Relaxed structures from a DFT study of Fe on Si's site in SiC (P63mc)

They can include metastable forms and reference structures, such as a clean host or a free molecule. Learned potentials proposed many of the starting structures, and made any amorphous part.

A periodic cell (C200FeSi199, charge -1, net moment 5 μB), relaxed in r2SCAN:
400
Lattice="15.3894 0 0 -7.6947 13.3276 0 0 0 20.1543" pbc="T T T"
Si -0.001 0.001 0.002
Si 3.077 -0.001 -0.001
Si 6.155 0.001 0
Si 9.233 0.001 0
Si 12.311 -0.001 -0.001
Si -1.539 2.666 0.002
Si 1.538 2.666 0.002
Si 4.617 2.667 -0.001
Si 7.694 2.667 0
Si 10.771 2.667 -0.001
Si -3.078 5.331 0.001
Si -0.001 5.331 0.002
Si 3.077 5.331 0.002
Si 6.155 5.332 0.001
Si 9.233 5.332 0.001
Si -4.618 7.997 0.001
Si -1.541 7.997 -0.001
Si 1.539 7.997 -0.001
Si 4.616 7.997 0.001
Si 7.694 7.997 0.001
Si -6.156 10.662 0.001
Si -3.079 10.662 0
Si -0.001 10.662 0
Si 3.078 10.662 0
Si 6.155 10.662 0.001
C -0.001 0 1.888
C 6.155 0 1.887
C 9.233 0 1.887
C -1.54 2.665 1.888
C 1.539 2.665 1.888
C 4.619 2.667 1.884
C 7.694 2.666 1.888
C 10.77 2.667 1.884
C -3.079 5.332 1.888
C -0.001 5.332 1.888
C 3.077 5.332 1.888
C 6.155 5.332 1.889
C 9.233 5.332 1.889
C -4.618 7.997 1.889
C -1.541 7.999 1.884
C 1.54 7.999 1.884
C 4.616 7.997 1.889
C 7.694 7.997 1.889
C -6.156 10.662 1.889
C -3.079 10.662 1.888
C -0.001 10.663 1.887
C 3.078 10.662 1.888
C 6.155 10.662 1.889
C -4.617 13.326 1.884
C 4.616 13.326 1.884
Si -0.001 1.778 2.525
Si 3.081 1.776 2.516
Si 6.155 1.778 2.52
Si 9.233 1.778 2.52
Si 12.308 1.776 2.516
Si -1.539 4.443 2.525
Si 1.538 4.443 2.525
Si 4.615 4.442 2.521
Si 7.694 4.443 2.521
Si 10.773 4.442 2.521
Si -3.078 7.108 2.521
Si -0.001 7.112 2.516
Si 3.076 7.108 2.521
Si 6.155 7.108 2.521
Si 9.233 7.108 2.521
Si -4.617 9.774 2.521
Si -1.54 9.774 2.52
Si 1.539 9.774 2.52
Si 4.616 9.774 2.521
Si 7.694 9.774 2.521
Si -6.156 12.441 2.521
Si -3.079 12.439 2.52
Si -0.001 12.44 2.52
Si 3.078 12.439 2.52
Si 6.155 12.441 2.521
C -0.001 1.777 4.414
C 3.087 1.772 4.398
C 6.157 1.777 4.413
C 9.231 1.777 4.413
C 12.302 1.772 4.398
C -1.54 4.443 4.414
C 1.539 4.443 4.414
C 4.616 4.442 4.415
C 7.694 4.443 4.415
C 10.772 4.442 4.415
C -3.078 7.109 4.415
C -0.001 7.119 4.398
C 3.077 7.109 4.415
C 6.155 7.108 4.416
C 9.233 7.108 4.416
C -4.617 9.774 4.415
C -1.54 9.776 4.413
C 1.539 9.776 4.413
C 4.616 9.774 4.415
C 7.694 9.774 4.416
C -6.156 12.44 4.415
C -3.077 12.438 4.413
C -0.001 12.44 4.413
C 3.076 12.438 4.413
C 6.155 12.44 4.415
Si -0.001 0.005 5.043
Si 3.079 0.002 5.04
Si 6.155 0 5.038
Si 9.233 0 5.038
Si 12.309 0.002 5.04
Si 1.546 2.662 5.046
Si 4.616 2.663 5.04
Si 7.694 2.665 5.039
Si 10.772 2.663 5.04
Si 13.843 2.662 5.046
Si -3.074 5.329 5.043
Si -0.001 5.34 5.046
Si 3.073 5.329 5.043
Si 6.154 5.33 5.04
Si 9.235 5.33 5.04
Si -4.616 7.996 5.04
Si -1.537 7.998 5.04
Si 1.536 7.998 5.04
Si 4.614 7.996 5.04
Si 7.694 7.997 5.039
Si -6.156 10.664 5.04
Si -3.078 10.663 5.039
Si -0.001 10.663 5.038
Si 3.076 10.663 5.039
Si 6.155 10.664 5.04
C -0.001 -0.001 6.929
C 6.157 -0.001 6.927
C 9.231 -0.001 6.927
C 1.633 2.611 6.891
C 13.755 2.611 6.891
C 4.635 2.666 6.928
C 7.694 2.666 6.928
C 10.754 2.666 6.928
C -3.079 5.332 6.929
C 3.078 5.332 6.929
C 6.156 5.332 6.929
C 9.232 5.332 6.929
C -0.001 5.441 6.891
C -4.619 7.998 6.929
C -1.549 8.013 6.928
C 1.548 8.013 6.928
C 4.618 7.998 6.929
C 7.694 7.997 6.928
C -6.157 10.661 6.929
C -3.079 10.662 6.928
C -0.001 10.665 6.927
C 3.077 10.662 6.928
C 6.155 10.661 6.929
C -4.609 13.312 6.928
C 4.608 13.312 6.928
Si 1.546 0.894 7.553
Si 4.616 0.889 7.555
Si 7.694 0.889 7.556
Si 10.772 0.889 7.555
Si 13.842 0.894 7.553
Si 3.077 3.545 7.553
Si 12.312 3.545 7.553
Fe -0.001 3.554 7.558
Si 6.159 3.553 7.557
Si 9.23 3.553 7.557
Si -1.531 6.224 7.553
Si 1.53 6.224 7.553
Si 4.612 6.218 7.557
Si 7.694 6.22 7.558
Si 10.776 6.218 7.557
Si -3.079 8.889 7.557
Si -0.001 8.885 7.555
Si 3.078 8.889 7.557
Si 6.155 8.886 7.558
Si 9.233 8.886 7.558
Si -4.615 11.549 7.557
Si 4.614 11.549 7.557
Si -1.54 11.551 7.556
Si 1.538 11.551 7.556
Si 7.694 11.556 7.557
C 1.541 0.888 9.455
C 4.617 0.889 9.454
C 7.694 0.889 9.454
C 10.771 0.889 9.454
C 13.848 0.888 9.455
C 3.079 3.553 9.455
C 6.156 3.554 9.455
C 9.232 3.554 9.455
C 12.309 3.553 9.455
C -1.539 6.222 9.455
C 1.538 6.222 9.455
C 4.616 6.22 9.454
C 7.694 6.22 9.454
C 10.772 6.22 9.454
C -3.079 8.886 9.455
C -0.001 8.886 9.454
C 3.078 8.886 9.455
C 6.155 8.885 9.454
C 9.233 8.885 9.454
C -4.617 11.55 9.455
C -1.539 11.551 9.454
C 1.538 11.551 9.454
C 4.616 11.55 9.455
C 7.694 11.551 9.454
C -0.001 3.554 9.562
Si -0.001 0.006 10.071
Si 3.075 0.003 10.075
Si 6.154 0.001 10.075
Si 9.234 0.001 10.075
Si 12.314 0.003 10.075
Si -1.533 2.67 10.083
Si 1.532 2.67 10.083
Si 4.613 2.667 10.075
Si 7.694 2.667 10.076
Si 10.775 2.667 10.075
Si -3.074 5.329 10.071
Si -0.001 5.324 10.083
Si 3.072 5.329 10.071
Si 6.154 5.331 10.075
Si 9.234 5.331 10.075
Si -4.617 7.996 10.075
Si -1.539 7.993 10.075
Si 1.538 7.993 10.075
Si 4.615 7.996 10.075
Si 7.694 7.997 10.075
Si -6.157 10.664 10.075
Si -3.079 10.662 10.076
Si -0.001 10.661 10.075
Si 3.078 10.662 10.076
Si 6.156 10.664 10.075
C -0.001 0.001 11.967
C 3.079 0 11.968
C 6.156 0 11.966
C 9.233 0 11.966
C 12.309 0 11.968
C 1.548 2.66 11.983
C 4.618 2.665 11.968
C 7.694 2.665 11.967
C 10.77 2.665 11.968
C 13.84 2.66 11.983
C -3.078 5.331 11.967
C -0.001 5.343 11.983
C 3.077 5.331 11.967
C 6.155 5.331 11.967
C 9.233 5.331 11.967
C -4.617 7.997 11.967
C -1.539 7.999 11.968
C 1.538 7.999 11.968
C 4.616 7.997 11.967
C 7.694 7.997 11.967
C -6.156 10.663 11.967
C -3.078 10.663 11.967
C -0.001 10.663 11.966
C 3.077 10.663 11.967
C 6.155 10.663 11.967
Si -0.001 1.78 12.597
Si 3.079 1.776 12.602
Si 6.155 1.778 12.596
Si 9.233 1.778 12.596
Si 12.309 1.776 12.602
Si -1.538 4.442 12.597
Si 1.537 4.442 12.597
Si 4.614 4.442 12.595
Si 7.694 4.443 12.595
Si 10.774 4.442 12.595
Si -3.077 7.107 12.595
Si -0.001 7.111 12.602
Si 3.076 7.107 12.595
Si 6.155 7.108 12.595
Si 9.234 7.108 12.595
Si -4.617 9.774 12.595
Si -1.54 9.774 12.595
Si 1.539 9.774 12.596
Si 4.616 9.774 12.595
Si 7.694 9.775 12.595
Si -6.157 12.441 12.595
Si -3.079 12.44 12.596
Si -0.001 12.44 12.595
Si 3.078 12.44 12.596
Si 6.156 12.441 12.595
C -0.001 1.777 14.496
C 3.081 1.775 14.499
C 6.156 1.777 14.493
C 9.232 1.777 14.493
C 12.308 1.775 14.499
C -1.54 4.443 14.496
C 1.539 4.443 14.496
C 4.616 4.443 14.493
C 7.694 4.443 14.492
C 10.772 4.443 14.493
C -3.078 7.109 14.493
C -0.001 7.112 14.499
C 3.077 7.109 14.493
C 6.155 7.108 14.492
C 9.233 7.108 14.492
C -4.617 9.774 14.492
C -1.54 9.775 14.493
C 1.538 9.775 14.493
C 4.616 9.774 14.492
C 7.694 9.774 14.492
C -6.156 12.44 14.493
C -3.078 12.439 14.493
C -0.001 12.44 14.492
C 3.077 12.439 14.493
C 6.155 12.44 14.493
Si -0.001 0.001 15.115
Si 3.078 0 15.116
Si 6.155 0 15.115
Si 9.233 0 15.115
Si 12.31 0 15.116
Si -1.54 2.666 15.116
Si 1.539 2.666 15.116
Si 4.617 2.666 15.116
Si 7.694 2.666 15.114
Si 10.771 2.666 15.116
Si -3.078 5.331 15.115
Si -0.001 5.332 15.116
Si 3.077 5.331 15.115
Si 6.155 5.331 15.114
Si 9.233 5.331 15.114
Si -4.617 7.997 15.114
Si -1.54 7.998 15.116
Si 1.538 7.998 15.116
Si 4.616 7.997 15.114
Si 7.694 7.997 15.114
Si -6.156 10.663 15.114
Si -3.078 10.663 15.114
Si -0.001 10.663 15.115
Si 3.077 10.663 15.115
Si 6.155 10.663 15.114
C -0.001 0 17.005
C 3.077 -0.001 17.006
C 6.155 0 17.004
C 9.233 0 17.004
C 12.311 -0.001 17.006
C -1.54 2.666 17.006
C 1.539 2.666 17.006
C 4.617 2.666 17.006
C 7.694 2.666 17.004
C 10.771 2.666 17.006
C -3.079 5.332 17.005
C -0.001 5.332 17.006
C 3.078 5.332 17.005
C 6.155 5.332 17.004
C 9.233 5.332 17.004
C -4.618 7.997 17.004
C -1.54 7.997 17.006
C 1.539 7.997 17.006
C 4.617 7.997 17.004
C 7.694 7.997 17.004
C -6.157 10.662 17.004
C -3.079 10.662 17.004
C -0.001 10.663 17.004
C 3.078 10.662 17.004
C 6.155 10.662 17.004
Si 1.538 0.889 17.636
Si 4.616 0.889 17.635
Si 7.694 0.889 17.635
Si 10.772 0.889 17.635
Si 13.85 0.889 17.636
Si -0.001 3.554 17.636
Si 3.077 3.555 17.636
Si 6.156 3.555 17.635
Si 9.233 3.555 17.635
Si 12.311 3.555 17.636
Si -1.54 6.22 17.636
Si 1.538 6.22 17.636
Si 4.616 6.22 17.636
Si 7.694 6.22 17.635
Si 10.772 6.22 17.636
Si -3.079 8.886 17.635
Si -0.001 8.886 17.635
Si 3.078 8.886 17.635
Si 6.155 8.885 17.635
Si 9.233 8.885 17.635
Si -4.618 11.55 17.635
Si -1.54 11.551 17.635
Si 1.539 11.551 17.635
Si 4.617 11.55 17.635
Si 7.694 11.551 17.636
C 1.538 0.889 19.53
C 4.616 0.889 19.53
C 7.694 0.889 19.53
C 10.772 0.889 19.53
C 13.85 0.889 19.53
C -0.001 3.554 19.53
C 3.078 3.555 19.53
C 6.156 3.555 19.53
C 9.232 3.555 19.529
C 12.311 3.555 19.53
C -1.54 6.22 19.53
C 1.539 6.22 19.53
C 4.617 6.22 19.531
C 7.694 6.22 19.531
C 10.772 6.22 19.531
C -3.08 8.886 19.529
C -0.001 8.886 19.53
C 3.078 8.886 19.53
C 6.155 8.885 19.531
C 9.233 8.885 19.531
C -4.618 11.55 19.53
C 4.617 11.55 19.53
C -1.54 11.551 19.53
C 1.539 11.551 19.53
C 7.694 11.551 19.531
